Computed properties of Fe7Al2 (P-3m1)

The starting structure is a guess, made by putting other elements into another crystal's structure, and relaxing or resizing it with learned potentials.

Method
The geometry is from PBEsol (VASP, 450 eV cutoff) under symmetry constraints. Single-point runs followed with OFR2 (VASP). Values from the machine-learned potential PET-OMat-S follow a separate relaxation.

Computing times, on virtual CPUs of a shared Intel Xeon server
Method | k-points | One run
PBEsol (VASP) | 10×10×5 | not given
OFR2 (VASP) | 10×10×5 | not given
r2SCAN (GPAW) | 10×10×5 | 5.5 min on 8 CPUs
PET-OMat-S | n/a | under 1 s on 1 CPU
PBEsol+DMFT (w2dynamics) | 14×14×6 | not given
One run is the wall time to compute the 9-atom cell from scratch, at fixed geometry with those k-points, plus any analysis of its bands, orbitals and charges, which differs between methods. DMFT's k-points and times are for primitive cells, which can have fewer atoms, and one run covers its bands and all the iterations of its loop.

The anisotropy is the energy with the spins across an axis, as a mean over such directions, less that with them along it. Here that axis is the crystal's main axis of symmetry. It is the spin-orbit part alone, with no dipolar or shape energy, for a perfectly ordered crystal at 0 K, from the magnetic force theorem on a finer k-mesh than the one listed (in the first method, 19×19×9). In tests on 17 metals, PBEsol gave the measured sign for 16, but came within a factor of two for only 10. OFR2 is an orbital-free form of r2SCAN, made for metals, which takes the density's Laplacian in place of the kinetic energy density. The spins were started parallel, and another order may lie lower.

Properties
Property | PBEsol | PET-OMat-S | OFR2
Formation energy (eV/atom) | −0.185 | −0.188 | n/a
Spin moment per atom (μB) | 1.55 | n/a | 1.67
Volume per atom (Å³) | 11.34 | 11.75 | n/a
Magnetocrystalline anisotropy (positive for an easy axis), in meV/atom | 0.012 | n/a | n/a

It has no band gap in PBEsol, and the states at the Fermi level are mainly Fe d. Dynamical mean-field theory (PBEsol+DMFT in w2dynamics; U = 6.6 eV and J = 0.82 eV on Fe d) describes the paramagnet at 600 K. Such results depend on U and J. The paramagnet is a bad metal, in which d electrons of Fe scatter too strongly to form quasiparticles, so it has no mass enhancement. It has unscreened d moments of up to 2.2 μB.

Stability
At 0 K, PET-OMat-S finds no imaginary vibration in a supercell of 36 atoms.

Structure
{"space_group": "P-3m1 (No. 164)", "abc_angstrom": [4.009, 4.009, 7.331], "angles": [90, 90, 120], "sites": [["Al", "2d", 0.6667, 0.3333, 0.2255], ["Fe", "1a", 0, 0, 0], ["Fe", "2c", 0, 0, 0.341], ["Fe", "2d", 0.3333, 0.6667, 0.108], ["Fe", "2d", 0.3333, 0.6667, 0.4334]]}